Relaxed structures from a DFT study of H at the Σ5 (210)[001] symmetric tilt grain boundary in bcc Mo

They can include metastable forms and reference structures, such as a clean host or a free molecule. Learned potentials proposed many of the starting structures, and made any amorphous part.

A periodic cell (1 H and 146 Mo atoms), relaxed in r2SCAN with the first 21 atoms held:
147
Lattice="12.6031 0 0 0 7.0453 0 0 0 26.1918" pbc="T T T"
Mo 9.452 1.679 0
Mo 4.401 1.765 0.131
Mo 6.965 1.769 0.29
Mo 2.405 4.184 1.033
Mo 5.536 4.225 1.046
Mo 8.645 4.182 1.039
Mo 11.814 4.15 1.012
Mo 0.781 6.439 1.406
Mo 10.29 6.401 1.434
Mo 7.126 6.347 1.508
Mo 3.927 6.376 1.476
Mo 11.779 6.347 24.684
Mo 2.375 6.376 24.716
Mo 5.52 6.439 24.786
Mo 8.614 6.401 24.758
Mo 0.765 4.225 25.146
Mo 3.897 4.184 25.158
Mo 7.091 4.15 25.18
Mo 10.26 4.182 25.152
Mo 11.94 1.769 25.902
Mo 1.901 1.765 26.061
Mo 11.82 1.421 2.276
Mo 2.43 1.411 2.369
Mo 5.532 1.389 2.484
Mo 8.662 1.395 2.452
Mo 0.815 3.529 3.027
Mo 10.243 3.529 3.04
Mo 3.977 3.539 3.071
Mo 7.096 3.531 3.089
Mo 2.381 5.668 3.698
Mo 5.531 5.659 3.745
Mo 8.684 5.658 3.721
Mo 11.837 5.669 3.66
Mo 0.804 0.698 4.401
Mo 3.95 0.701 4.449
Mo 10.266 0.694 4.42
Mo 7.106 0.7 4.466
Mo 2.379 2.838 5.139
Mo 11.832 2.836 5.107
Mo 5.528 2.842 5.199
Mo 8.679 2.837 5.168
Mo 0.805 4.941 5.809
Mo 3.954 4.949 5.847
Mo 10.257 4.94 5.819
Mo 7.104 4.949 5.86
Mo 2.38 0.009 6.536
Mo 11.833 0.007 6.504
Mo 5.526 0.008 6.588
Mo 8.68 0.007 6.556
Mo 0.803 2.113 7.232
Mo 10.255 2.112 7.243
Mo 3.951 2.119 7.27
Mo 7.1 2.119 7.281
Mo 2.379 4.222 7.928
Mo 8.68 4.221 7.947
Mo 11.832 4.221 7.896
Mo 5.529 4.223 7.988
Mo 0.805 6.359 8.624
Mo 10.248 6.358 8.634
Mo 3.959 6.362 8.675
Mo 7.097 6.362 8.687
Mo 11.827 1.403 9.345
Mo 2.377 1.397 9.376
Mo 5.526 1.384 9.437
Mo 8.676 1.394 9.391
Mo 0.782 3.526 10.008
Mo 10.268 3.523 10.019
Mo 3.935 3.527 10.055
Mo 7.11 3.528 10.065
Mo 11.829 5.662 10.593
Mo 2.345 5.656 10.662
Mo 8.719 5.653 10.692
Mo 5.525 5.631 10.83
Mo 0.833 0.717 11.575
Mo 10.213 0.703 11.586
Mo 3.985 0.635 11.671
Mo 7.062 0.621 11.686
Mo 11.827 2.848 12.05
Mo 2.338 2.891 12.056
Mo 5.515 2.905 12.084
Mo 8.701 2.881 12.062
H 11.834 6.874 12.653
Mo 0.567 5.281 12.855
Mo 10.573 5.255 12.912
Mo 3.049 5.366 13.133
Mo 8.084 5.329 13.175
Mo 5.555 5.279 13.399
Mo 7.064 2.839 14.14
Mo 0.812 2.893 14.116
Mo 3.956 2.857 14.136
Mo 10.196 2.866 14.128
Mo 11.81 0.589 14.5
Mo 2.32 0.66 14.55
Mo 5.496 0.701 14.604
Mo 8.681 0.664 14.567
Mo 0.821 5.619 15.418
Mo 10.172 5.623 15.446
Mo 3.942 5.655 15.563
Mo 7.07 5.655 15.575
Mo 11.798 3.514 16.124
Mo 2.372 3.514 16.15
Mo 5.504 3.515 16.189
Mo 8.627 3.507 16.165
Mo 0.772 1.379 16.771
Mo 3.924 1.39 16.827
Mo 7.076 1.387 16.838
Mo 10.224 1.375 16.789
Mo 8.656 6.347 17.544
Mo 11.801 6.348 17.495
Mo 2.341 6.353 17.529
Mo 5.5 6.348 17.568
Mo 0.773 4.21 18.217
Mo 10.226 4.209 18.23
Mo 3.927 4.211 18.277
Mo 7.076 4.207 18.292
Mo 2.348 2.107 18.927
Mo 8.648 2.102 18.943
Mo 11.797 2.106 18.908
Mo 5.5 2.101 18.963
Mo 0.77 7.044 19.61
Mo 10.222 7.041 19.627
Mo 3.922 7.044 19.665
Mo 7.076 7.043 19.683
Mo 11.799 4.939 20.328
Mo 2.347 4.94 20.35
Mo 5.501 4.933 20.384
Mo 8.651 4.933 20.366
Mo 0.769 2.832 21
Mo 10.221 2.83 21.019
Mo 3.92 2.83 21.058
Mo 7.071 2.828 21.084
Mo 2.351 0.694 21.747
Mo 11.797 0.693 21.725
Mo 5.499 0.691 21.79
Mo 8.639 0.69 21.768
Mo 0.771 5.653 22.449
Mo 3.923 5.661 22.497
Mo 7.071 5.666 22.53
Mo 10.222 5.655 22.468
Mo 2.327 3.533 23.125
Mo 8.665 3.527 23.148
Mo 11.812 3.527 23.101
Mo 5.491 3.523 23.166
Mo 0.767 1.384 23.711
Mo 10.241 1.394 23.74
Mo 3.87 1.405 23.823
Mo 7.083 1.42 23.918

A periodic cell (1 H and 146 Mo atoms), relaxed in r2SCAN with the first 21 atoms held:
147
Lattice="12.6031 0 0 0 7.0453 0 0 0 26.1918" pbc="T T T"
Mo 9.452 1.679 0
Mo 4.401 1.765 0.131
Mo 6.965 1.769 0.29
Mo 2.405 4.184 1.033
Mo 5.536 4.225 1.046
Mo 8.645 4.182 1.039
Mo 11.814 4.15 1.012
Mo 0.781 6.439 1.406
Mo 10.29 6.401 1.434
Mo 7.126 6.347 1.508
Mo 3.927 6.376 1.476
Mo 11.779 6.347 24.684
Mo 2.375 6.376 24.716
Mo 5.52 6.439 24.786
Mo 8.614 6.401 24.758
Mo 0.765 4.225 25.146
Mo 3.897 4.184 25.158
Mo 7.091 4.15 25.18
Mo 10.26 4.182 25.152
Mo 11.94 1.769 25.902
Mo 1.901 1.765 26.061
Mo 11.82 1.42 2.275
Mo 2.431 1.409 2.368
Mo 5.534 1.387 2.483
Mo 8.664 1.393 2.451
Mo 0.815 3.526 3.026
Mo 10.244 3.526 3.04
Mo 3.978 3.536 3.069
Mo 7.097 3.528 3.088
Mo 2.383 5.665 3.697
Mo 5.533 5.656 3.744
Mo 8.685 5.655 3.722
Mo 11.838 5.666 3.66
Mo 0.805 0.694 4.4
Mo 3.951 0.697 4.447
Mo 10.268 0.69 4.42
Mo 7.108 0.696 4.465
Mo 2.381 2.833 5.136
Mo 11.833 2.831 5.107
Mo 5.531 2.838 5.197
Mo 8.682 2.832 5.168
Mo 0.808 4.936 5.807
Mo 3.958 4.944 5.845
Mo 10.259 4.935 5.818
Mo 7.107 4.944 5.86
Mo 2.382 0.003 6.532
Mo 11.835 0 6.505
Mo 5.53 0.003 6.585
Mo 8.684 0.001 6.557
Mo 0.806 2.106 7.23
Mo 10.256 2.105 7.244
Mo 3.954 2.113 7.267
Mo 7.104 2.113 7.28
Mo 2.382 4.215 7.923
Mo 8.684 4.214 7.949
Mo 11.835 4.211 7.893
Mo 5.533 4.217 7.984
Mo 0.806 6.35 8.623
Mo 10.252 6.348 8.637
Mo 3.965 6.356 8.67
Mo 7.102 6.355 8.686
Mo 11.831 1.393 9.342
Mo 2.384 1.391 9.369
Mo 5.532 1.38 9.434
Mo 8.678 1.386 9.39
Mo 0.786 3.517 10.006
Mo 10.273 3.511 10.023
Mo 3.939 3.518 10.051
Mo 7.112 3.519 10.063
Mo 2.36 5.646 10.65
Mo 11.834 5.654 10.604
Mo 8.722 5.638 10.702
Mo 5.527 5.625 10.827
Mo 0.872 0.689 11.559
Mo 10.183 0.669 11.583
Mo 3.99 0.638 11.668
Mo 7.071 0.613 11.69
Mo 11.834 2.849 12.053
Mo 2.342 2.887 12.057
Mo 5.513 2.903 12.085
Mo 8.7 2.877 12.064
H 11.83 0.98 12.621
Mo 0.605 5.282 12.828
Mo 10.629 5.263 12.931
Mo 3.088 5.381 13.118
Mo 8.136 5.324 13.197
Mo 5.587 5.281 13.394
Mo 7.064 2.84 14.142
Mo 0.815 2.92 14.132
Mo 3.956 2.868 14.136
Mo 10.183 2.89 14.148
Mo 11.81 0.608 14.542
Mo 2.315 0.661 14.543
Mo 5.486 0.707 14.603
Mo 8.677 0.673 14.57
Mo 0.796 5.633 15.394
Mo 10.173 5.639 15.452
Mo 3.937 5.662 15.556
Mo 7.067 5.664 15.577
Mo 11.792 3.526 16.134
Mo 2.367 3.526 16.151
Mo 5.503 3.523 16.189
Mo 8.621 3.517 16.171
Mo 0.768 1.386 16.772
Mo 3.92 1.396 16.825
Mo 7.07 1.394 16.84
Mo 10.22 1.385 16.799
Mo 2.336 6.36 17.526
Mo 8.652 6.354 17.546
Mo 11.798 6.355 17.506
Mo 5.496 6.355 17.567
Mo 0.77 4.219 18.217
Mo 10.222 4.217 18.236
Mo 3.923 4.218 18.275
Mo 7.071 4.213 18.295
Mo 2.345 2.115 18.927
Mo 8.643 2.108 18.946
Mo 11.794 2.113 18.913
Mo 5.495 2.107 18.963
Mo 0.769 0.004 19.611
Mo 10.219 0.002 19.631
Mo 3.919 0.005 19.664
Mo 7.072 0.002 19.685
Mo 11.797 4.944 20.332
Mo 2.345 4.946 20.351
Mo 5.497 4.938 20.384
Mo 8.647 4.938 20.369
Mo 0.767 2.837 21
Mo 10.218 2.835 21.021
Mo 3.918 2.835 21.057
Mo 7.068 2.832 21.085
Mo 2.35 0.698 21.747
Mo 11.796 0.697 21.727
Mo 5.497 0.695 21.791
Mo 8.636 0.693 21.77
Mo 0.77 5.657 22.45
Mo 3.921 5.664 22.497
Mo 7.069 5.669 22.531
Mo 10.22 5.659 22.47
Mo 2.327 3.536 23.125
Mo 8.663 3.529 23.149
Mo 11.811 3.53 23.103
Mo 5.49 3.526 23.166
Mo 0.766 1.387 23.711
Mo 10.24 1.397 23.74
Mo 3.869 1.407 23.823
Mo 7.081 1.422 23.918

A periodic cell (1 H and 146 Mo atoms), relaxed in r2SCAN with the first 21 atoms held:
147
Lattice="12.6031 0 0 0 7.0453 0 0 0 26.1918" pbc="T T T"
Mo 9.452 1.679 0
Mo 4.401 1.765 0.131
Mo 6.965 1.769 0.29
Mo 2.405 4.184 1.033
Mo 5.536 4.225 1.046
Mo 8.645 4.182 1.039
Mo 11.814 4.15 1.012
Mo 0.781 6.439 1.406
Mo 10.29 6.401 1.434
Mo 7.126 6.347 1.508
Mo 3.927 6.376 1.476
Mo 11.779 6.347 24.684
Mo 2.375 6.376 24.716
Mo 5.52 6.439 24.786
Mo 8.614 6.401 24.758
Mo 0.765 4.225 25.146
Mo 3.897 4.184 25.158
Mo 7.091 4.15 25.18
Mo 10.26 4.182 25.152
Mo 11.94 1.769 25.902
Mo 1.901 1.765 26.061
Mo 11.82 1.42 2.276
Mo 2.43 1.408 2.367
Mo 5.534 1.387 2.483
Mo 8.663 1.393 2.452
Mo 0.815 3.525 3.025
Mo 10.243 3.526 3.041
Mo 3.978 3.534 3.068
Mo 7.097 3.529 3.089
Mo 2.382 5.664 3.696
Mo 5.533 5.656 3.742
Mo 8.685 5.654 3.724
Mo 11.838 5.666 3.66
Mo 0.803 0.694 4.399
Mo 3.951 0.696 4.446
Mo 10.267 0.69 4.421
Mo 7.108 0.695 4.466
Mo 2.38 2.832 5.133
Mo 11.832 2.831 5.106
Mo 5.531 2.837 5.195
Mo 8.681 2.831 5.171
Mo 0.806 4.935 5.805
Mo 3.957 4.942 5.843
Mo 10.257 4.935 5.821
Mo 7.108 4.942 5.862
Mo 2.381 0.001 6.53
Mo 11.832 0.001 6.504
Mo 5.531 0.001 6.583
Mo 8.683 0 6.562
Mo 0.802 2.105 7.226
Mo 10.255 2.106 7.246
Mo 3.955 2.111 7.267
Mo 7.105 2.111 7.282
Mo 2.381 4.213 7.918
Mo 11.832 4.213 7.894
Mo 5.533 4.215 7.982
Mo 8.683 4.213 7.955
Mo 0.802 6.348 8.618
Mo 10.248 6.351 8.643
Mo 3.963 6.35 8.665
Mo 7.104 6.352 8.691
Mo 11.826 1.393 9.343
Mo 2.378 1.39 9.36
Mo 5.532 1.377 9.428
Mo 8.679 1.385 9.4
Mo 0.789 3.519 10.001
Mo 10.273 3.511 10.024
Mo 3.934 3.515 10.052
Mo 7.109 3.517 10.066
Mo 2.357 5.642 10.635
Mo 11.832 5.66 10.611
Mo 8.733 5.639 10.729
Mo 5.52 5.617 10.809
Mo 0.767 0.692 11.541
Mo 4.021 0.633 11.632
Mo 10.217 0.673 11.621
Mo 7.083 0.604 11.693
Mo 11.834 2.841 12.049
Mo 2.33 2.88 12.055
Mo 5.507 2.898 12.081
Mo 8.702 2.875 12.067
H 2.382 1.004 12.639
Mo 0.688 5.284 12.806
Mo 10.736 5.3 12.978
Mo 3.189 5.319 13.086
Mo 8.239 5.297 13.238
Mo 5.673 5.295 13.38
Mo 7.072 2.833 14.141
Mo 0.771 2.925 14.127
Mo 10.198 2.871 14.132
Mo 3.974 2.889 14.152
Mo 11.822 0.614 14.512
Mo 2.324 0.645 14.573
Mo 5.484 0.704 14.609
Mo 8.679 0.678 14.57
Mo 0.783 5.633 15.375
Mo 10.179 5.646 15.473
Mo 3.949 5.66 15.546
Mo 7.076 5.666 15.585
Mo 2.363 3.528 16.147
Mo 11.787 3.526 16.133
Mo 5.513 3.524 16.191
Mo 8.628 3.516 16.169
Mo 0.765 1.385 16.764
Mo 3.921 1.398 16.827
Mo 7.073 1.397 16.843
Mo 10.222 1.388 16.8
Mo 2.338 6.359 17.528
Mo 8.653 6.355 17.549
Mo 11.801 6.358 17.504
Mo 5.497 6.356 17.568
Mo 0.772 4.221 18.212
Mo 10.223 4.219 18.239
Mo 3.924 4.22 18.272
Mo 7.074 4.214 18.299
Mo 2.345 2.117 18.925
Mo 8.646 2.108 18.947
Mo 11.795 2.115 18.913
Mo 5.497 2.108 18.963
Mo 0.77 0.006 19.607
Mo 10.221 0.004 19.634
Mo 3.92 0.006 19.662
Mo 7.071 0.003 19.686
Mo 11.798 4.946 20.332
Mo 2.347 4.946 20.35
Mo 5.498 4.939 20.385
Mo 8.649 4.939 20.369
Mo 0.768 2.838 20.998
Mo 10.22 2.836 21.023
Mo 3.918 2.836 21.056
Mo 7.069 2.833 21.086
Mo 2.35 0.699 21.746
Mo 11.797 0.698 21.727
Mo 5.497 0.696 21.791
Mo 8.637 0.694 21.771
Mo 0.771 5.658 22.449
Mo 3.921 5.665 22.495
Mo 7.069 5.67 22.531
Mo 10.221 5.659 22.47
Mo 2.327 3.536 23.124
Mo 11.812 3.53 23.103
Mo 5.489 3.527 23.166
Mo 8.664 3.529 23.15
Mo 0.766 1.387 23.711
Mo 10.241 1.397 23.74
Mo 3.869 1.408 23.822
Mo 7.08 1.422 23.918

A periodic cell (1 H and 145 Mo atoms), relaxed in r2SCAN with the first 21 atoms held:
146
Lattice="12.6031 0 0 0 7.0453 0 0 0 26.1918" pbc="T T T"
Mo 9.452 1.679 0
Mo 4.401 1.765 0.131
Mo 6.965 1.769 0.29
Mo 2.405 4.184 1.033
Mo 5.536 4.225 1.046
Mo 8.645 4.182 1.039
Mo 11.814 4.15 1.012
Mo 0.781 6.439 1.406
Mo 10.29 6.401 1.434
Mo 7.126 6.347 1.508
Mo 3.927 6.376 1.476
Mo 11.779 6.347 24.684
Mo 2.375 6.376 24.716
Mo 5.52 6.439 24.786
Mo 8.614 6.401 24.758
Mo 0.765 4.225 25.146
Mo 3.897 4.184 25.158
Mo 7.091 4.15 25.18
Mo 10.26 4.182 25.152
Mo 11.94 1.769 25.902
Mo 1.901 1.765 26.061
Mo 11.835 1.402 2.286
Mo 2.437 1.387 2.378
Mo 5.545 1.365 2.49
Mo 8.679 1.372 2.458
Mo 0.829 3.5 3.043
Mo 3.991 3.506 3.078
Mo 7.112 3.498 3.095
Mo 10.261 3.5 3.053
Mo 2.403 5.629 3.723
Mo 8.711 5.619 3.741
Mo 11.863 5.634 3.688
Mo 5.554 5.618 3.757
Mo 0.83 0.648 4.427
Mo 10.298 0.643 4.439
Mo 7.135 0.648 4.475
Mo 3.974 0.65 4.463
Mo 11.868 2.78 5.139
Mo 2.41 2.782 5.166
Mo 5.561 2.787 5.209
Mo 8.718 2.779 5.187
Mo 0.84 4.88 5.849
Mo 3.988 4.887 5.875
Mo 7.144 4.886 5.883
Mo 10.298 4.877 5.853
Mo 2.414 6.981 6.579
Mo 5.567 6.982 6.602
Mo 8.731 6.978 6.587
Mo 11.879 6.981 6.558
Mo 0.849 2.029 7.268
Mo 3.994 2.031 7.288
Mo 7.151 2.027 7.292
Mo 10.308 2.023 7.269
Mo 2.435 4.139 7.972
Mo 5.586 4.139 7.993
Mo 8.74 4.134 7.969
Mo 11.891 4.134 7.952
Mo 0.866 6.263 8.706
Mo 4.018 6.271 8.727
Mo 7.171 6.268 8.73
Mo 10.326 6.259 8.7
Mo 2.434 1.289 9.432
Mo 5.586 1.29 9.449
Mo 8.741 1.281 9.425
Mo 11.892 1.281 9.425
Mo 0.866 3.414 10.033
Mo 4.017 3.422 10.049
Mo 10.324 3.407 10.021
Mo 7.173 3.417 10.055
Mo 8.812 5.529 10.753
Mo 11.993 5.549 10.783
Mo 2.516 5.568 10.802
Mo 5.675 5.56 10.82
Mo 0.817 0.581 11.725
Mo 3.964 0.581 11.74
Mo 7.111 0.584 11.749
Mo 10.273 0.607 11.699
Mo 2.381 2.84 12.065
Mo 5.534 2.834 12.07
Mo 8.704 2.79 12.053
Mo 11.831 2.849 12.06
H 9.985 5.823 12.304
Mo 8.338 5.23 13.28
Mo 2.133 5.271 13.257
Mo 5.27 5.281 13.276
Mo 11.647 5.272 13.297
Mo 0.719 2.923 14.101
Mo 3.864 2.924 14.103
Mo 7.011 2.93 14.108
Mo 10.166 2.933 14.098
Mo 2.317 0.756 14.558
Mo 5.462 0.761 14.57
Mo 8.605 0.767 14.583
Mo 11.764 0.772 14.566
Mo 0.674 5.741 15.396
Mo 3.822 5.737 15.406
Mo 6.966 5.743 15.412
Mo 10.113 5.744 15.397
Mo 2.281 3.609 16.12
Mo 5.427 3.611 16.132
Mo 8.576 3.617 16.125
Mo 11.729 3.617 16.117
Mo 0.717 1.47 16.773
Mo 3.871 1.468 16.788
Mo 7.019 1.468 16.794
Mo 10.165 1.476 16.778
Mo 2.301 6.421 17.481
Mo 5.451 6.422 17.497
Mo 8.597 6.424 17.496
Mo 11.749 6.426 17.478
Mo 0.718 4.297 18.201
Mo 3.872 4.295 18.221
Mo 7.019 4.296 18.229
Mo 10.166 4.3 18.206
Mo 2.303 2.173 18.903
Mo 5.451 2.173 18.92
Mo 8.595 2.175 18.912
Mo 11.749 2.174 18.898
Mo 0.73 0.062 19.599
Mo 3.885 0.06 19.624
Mo 7.025 0.062 19.643
Mo 10.168 0.062 19.61
Mo 2.313 4.996 20.326
Mo 5.462 4.991 20.348
Mo 8.605 4.993 20.341
Mo 11.758 4.997 20.316
Mo 0.737 2.885 20.985
Mo 3.89 2.88 21.026
Mo 7.035 2.882 21.049
Mo 10.182 2.884 21.002
Mo 2.328 0.738 21.733
Mo 11.769 0.736 21.718
Mo 5.472 0.737 21.767
Mo 8.608 0.736 21.751
Mo 0.75 5.689 22.442
Mo 3.902 5.697 22.476
Mo 7.044 5.704 22.507
Mo 10.194 5.692 22.457
Mo 2.312 3.566 23.11
Mo 5.474 3.563 23.141
Mo 8.643 3.562 23.13
Mo 11.793 3.559 23.092
Mo 0.751 1.412 23.698
Mo 10.223 1.421 23.729
Mo 3.855 1.43 23.807
Mo 7.063 1.443 23.907

A periodic cell (1 H and 146 Mo atoms), relaxed in r2SCAN with the first 21 atoms held:
147
Lattice="12.6031 0 0 0 7.0453 0 0 0 26.1918" pbc="T T T"
Mo 9.452 1.679 0
Mo 4.401 1.765 0.131
Mo 6.965 1.769 0.29
Mo 2.405 4.184 1.033
Mo 5.536 4.225 1.046
Mo 8.645 4.182 1.039
Mo 11.814 4.15 1.012
Mo 0.781 6.439 1.406
Mo 10.29 6.401 1.434
Mo 7.126 6.347 1.508
Mo 3.927 6.376 1.476
Mo 11.779 6.347 24.684
Mo 2.375 6.376 24.716
Mo 5.52 6.439 24.786
Mo 8.614 6.401 24.758
Mo 0.765 4.225 25.146
Mo 3.897 4.184 25.158
Mo 7.091 4.15 25.18
Mo 10.26 4.182 25.152
Mo 11.94 1.769 25.902
Mo 1.901 1.765 26.061
Mo 11.821 1.42 2.276
Mo 2.432 1.409 2.368
Mo 5.536 1.388 2.483
Mo 8.665 1.393 2.452
Mo 0.816 3.526 3.026
Mo 10.245 3.527 3.041
Mo 3.98 3.535 3.068
Mo 7.099 3.529 3.09
Mo 2.384 5.665 3.697
Mo 5.535 5.657 3.742
Mo 8.687 5.655 3.725
Mo 11.839 5.667 3.661
Mo 0.806 0.695 4.4
Mo 3.954 0.697 4.447
Mo 10.269 0.691 4.422
Mo 7.11 0.696 4.466
Mo 2.383 2.833 5.134
Mo 11.835 2.832 5.108
Mo 5.534 2.839 5.196
Mo 8.684 2.832 5.171
Mo 0.81 4.938 5.809
Mo 3.961 4.944 5.845
Mo 10.261 4.935 5.821
Mo 7.111 4.944 5.863
Mo 2.386 0.003 6.531
Mo 11.836 0.002 6.505
Mo 5.535 0.003 6.582
Mo 8.687 0 6.564
Mo 0.809 2.106 7.228
Mo 10.261 2.105 7.247
Mo 3.958 2.112 7.267
Mo 7.108 2.112 7.283
Mo 2.386 4.216 7.918
Mo 11.839 4.213 7.896
Mo 5.538 4.219 7.983
Mo 8.689 4.213 7.958
Mo 10.257 6.349 8.642
Mo 0.809 6.354 8.625
Mo 3.969 6.357 8.67
Mo 7.109 6.354 8.694
Mo 11.835 1.392 9.347
Mo 2.382 1.395 9.369
Mo 5.534 1.384 9.422
Mo 8.687 1.381 9.401
Mo 0.796 3.521 10.001
Mo 3.941 3.519 10.049
Mo 10.281 3.513 10.023
Mo 7.116 3.518 10.067
Mo 2.368 5.654 10.635
Mo 11.842 5.665 10.615
Mo 8.745 5.612 10.714
Mo 5.521 5.627 10.813
Mo 0.831 0.704 11.583
Mo 10.248 0.676 11.597
Mo 7.06 0.612 11.695
Mo 3.99 0.652 11.659
Mo 11.843 2.829 12.047
Mo 2.343 2.873 12.058
Mo 5.507 2.904 12.079
Mo 8.717 2.881 12.059
H 8.632 0.077 12.719
Mo 0.686 5.287 12.798
Mo 10.748 5.253 12.983
Mo 3.176 5.387 13.086
Mo 8.225 5.254 13.257
Mo 5.655 5.285 13.382
Mo 7.064 2.84 14.142
Mo 0.785 2.906 14.109
Mo 3.956 2.879 14.132
Mo 10.195 2.856 14.135
Mo 2.304 0.648 14.526
Mo 11.817 0.605 14.505
Mo 5.46 0.702 14.602
Mo 8.655 0.694 14.618
Mo 0.771 5.63 15.369
Mo 10.169 5.641 15.478
Mo 3.932 5.659 15.548
Mo 7.061 5.669 15.588
Mo 2.352 3.525 16.137
Mo 11.78 3.524 16.125
Mo 5.5 3.522 16.187
Mo 8.618 3.521 16.172
Mo 0.758 1.383 16.757
Mo 3.911 1.397 16.82
Mo 7.063 1.398 16.844
Mo 10.216 1.388 16.804
Mo 2.329 6.361 17.52
Mo 11.793 6.356 17.502
Mo 5.487 6.356 17.567
Mo 8.644 6.353 17.554
Mo 0.765 4.219 18.207
Mo 10.217 4.219 18.238
Mo 3.914 4.22 18.27
Mo 7.065 4.214 18.298
Mo 2.339 2.117 18.92
Mo 8.639 2.109 18.948
Mo 11.792 2.114 18.91
Mo 5.488 2.109 18.961
Mo 0.765 0.005 19.605
Mo 10.215 0.003 19.634
Mo 3.913 0.006 19.659
Mo 7.065 0.003 19.686
Mo 2.341 4.946 20.346
Mo 11.793 4.945 20.33
Mo 5.491 4.939 20.383
Mo 8.643 4.939 20.371
Mo 0.763 2.839 20.995
Mo 10.216 2.836 21.023
Mo 3.913 2.836 21.054
Mo 7.063 2.833 21.086
Mo 2.346 0.699 21.744
Mo 11.794 0.697 21.726
Mo 5.492 0.696 21.79
Mo 8.633 0.694 21.771
Mo 0.768 5.657 22.448
Mo 3.917 5.665 22.494
Mo 7.065 5.67 22.532
Mo 10.218 5.658 22.47
Mo 2.325 3.537 23.123
Mo 11.81 3.53 23.102
Mo 5.487 3.527 23.165
Mo 8.661 3.529 23.15
Mo 0.765 1.387 23.71
Mo 10.239 1.397 23.74
Mo 3.867 1.408 23.821
Mo 7.079 1.422 23.918

A periodic cell (1 H and 146 Mo atoms), relaxed in r2SCAN with the first 21 atoms held:
147
Lattice="12.6031 0 0 0 7.0453 0 0 0 26.1918" pbc="T T T"
Mo 9.452 1.679 0
Mo 4.401 1.765 0.131
Mo 6.965 1.769 0.29
Mo 2.405 4.184 1.033
Mo 5.536 4.225 1.046
Mo 8.645 4.182 1.039
Mo 11.814 4.15 1.012
Mo 0.781 6.439 1.406
Mo 10.29 6.401 1.434
Mo 7.126 6.347 1.508
Mo 3.927 6.376 1.476
Mo 11.779 6.347 24.684
Mo 2.375 6.376 24.716
Mo 5.52 6.439 24.786
Mo 8.614 6.401 24.758
Mo 0.765 4.225 25.146
Mo 3.897 4.184 25.158
Mo 7.091 4.15 25.18
Mo 10.26 4.182 25.152
Mo 11.94 1.769 25.902
Mo 1.901 1.765 26.061
Mo 11.82 1.419 2.276
Mo 2.431 1.407 2.368
Mo 5.534 1.384 2.482
Mo 8.663 1.392 2.452
Mo 0.815 3.524 3.025
Mo 10.243 3.524 3.04
Mo 3.978 3.534 3.069
Mo 7.097 3.527 3.089
Mo 2.383 5.662 3.696
Mo 5.533 5.654 3.744
Mo 8.685 5.652 3.722
Mo 11.838 5.664 3.661
Mo 0.804 0.692 4.4
Mo 3.951 0.695 4.447
Mo 10.267 0.688 4.422
Mo 7.107 0.693 4.465
Mo 2.38 2.831 5.136
Mo 11.833 2.828 5.107
Mo 5.53 2.834 5.194
Mo 8.681 2.83 5.17
Mo 0.807 4.933 5.809
Mo 3.957 4.939 5.844
Mo 10.259 4.932 5.821
Mo 7.107 4.94 5.861
Mo 2.382 -0.001 6.531
Mo 11.833 7.043 6.506
Mo 5.53 7.044 6.588
Mo 8.683 7.042 6.557
Mo 0.803 2.102 7.229
Mo 10.258 2.1 7.245
Mo 3.952 2.107 7.267
Mo 7.105 2.107 7.281
Mo 2.38 4.211 7.923
Mo 11.834 4.207 7.894
Mo 5.532 4.211 7.983
Mo 8.685 4.211 7.952
Mo 0.805 6.348 8.627
Mo 10.252 6.347 8.643
Mo 3.962 6.348 8.668
Mo 7.103 6.348 8.688
Mo 11.831 1.389 9.348
Mo 2.379 1.384 9.368
Mo 5.53 1.372 9.437
Mo 8.681 1.38 9.389
Mo 0.786 3.513 10.004
Mo 3.937 3.513 10.047
Mo 10.274 3.507 10.022
Mo 7.112 3.513 10.061
Mo 11.831 5.657 10.607
Mo 2.355 5.646 10.652
Mo 8.729 5.636 10.714
Mo 5.522 5.586 10.795
Mo 3.962 0.638 11.645
Mo 0.817 0.693 11.589
Mo 10.229 0.67 11.617
Mo 7.102 0.611 11.678
Mo 11.834 2.819 12.052
Mo 2.338 2.862 12.052
Mo 5.51 2.929 12.072
Mo 8.707 2.858 12.061
H 5.533 0.1 12.762
Mo 0.619 5.283 12.818
Mo 10.656 5.281 12.944
Mo 3.089 5.33 13.117
Mo 8.171 5.283 13.211
Mo 5.605 5.279 13.424
Mo 0.799 2.899 14.111
Mo 3.961 2.871 14.135
Mo 7.066 2.85 14.14
Mo 10.202 2.87 14.13
Mo 11.821 0.604 14.5
Mo 2.316 0.651 14.536
Mo 8.685 0.672 14.572
Mo 5.493 0.738 14.659
Mo 0.793 5.636 15.384
Mo 10.176 5.643 15.457
Mo 3.942 5.667 15.559
Mo 7.073 5.672 15.585
Mo 2.366 3.527 16.14
Mo 11.794 3.526 16.123
Mo 5.506 3.535 16.194
Mo 8.627 3.519 16.165
Mo 0.768 1.388 16.762
Mo 3.92 1.405 16.83
Mo 7.074 1.403 16.846
Mo 10.224 1.389 16.793
Mo 2.336 6.362 17.525
Mo 8.656 6.357 17.548
Mo 11.8 6.359 17.499
Mo 5.497 6.359 17.576
Mo 0.771 4.222 18.21
Mo 10.225 4.221 18.234
Mo 3.923 4.224 18.274
Mo 7.075 4.219 18.297
Mo 2.344 2.119 18.924
Mo 8.648 2.112 18.946
Mo 11.796 2.117 18.908
Mo 5.497 2.113 18.965
Mo 0.769 0.007 19.606
Mo 10.221 0.006 19.629
Mo 3.919 0.009 19.665
Mo 7.074 0.006 19.687
Mo 2.345 4.948 20.349
Mo 11.798 4.947 20.328
Mo 5.498 4.941 20.387
Mo 8.65 4.941 20.369
Mo 0.768 2.84 20.996
Mo 10.22 2.837 21.02
Mo 3.918 2.838 21.058
Mo 7.07 2.836 21.086
Mo 2.35 0.701 21.746
Mo 11.797 0.699 21.725
Mo 5.497 0.698 21.792
Mo 8.638 0.696 21.77
Mo 0.771 5.659 22.448
Mo 3.921 5.667 22.497
Mo 7.07 5.671 22.532
Mo 10.222 5.66 22.468
Mo 2.327 3.537 23.124
Mo 8.664 3.531 23.149
Mo 11.812 3.532 23.101
Mo 5.49 3.528 23.166
Mo 0.766 1.388 23.71
Mo 10.241 1.398 23.739
Mo 3.869 1.409 23.823
Mo 7.081 1.423 23.918
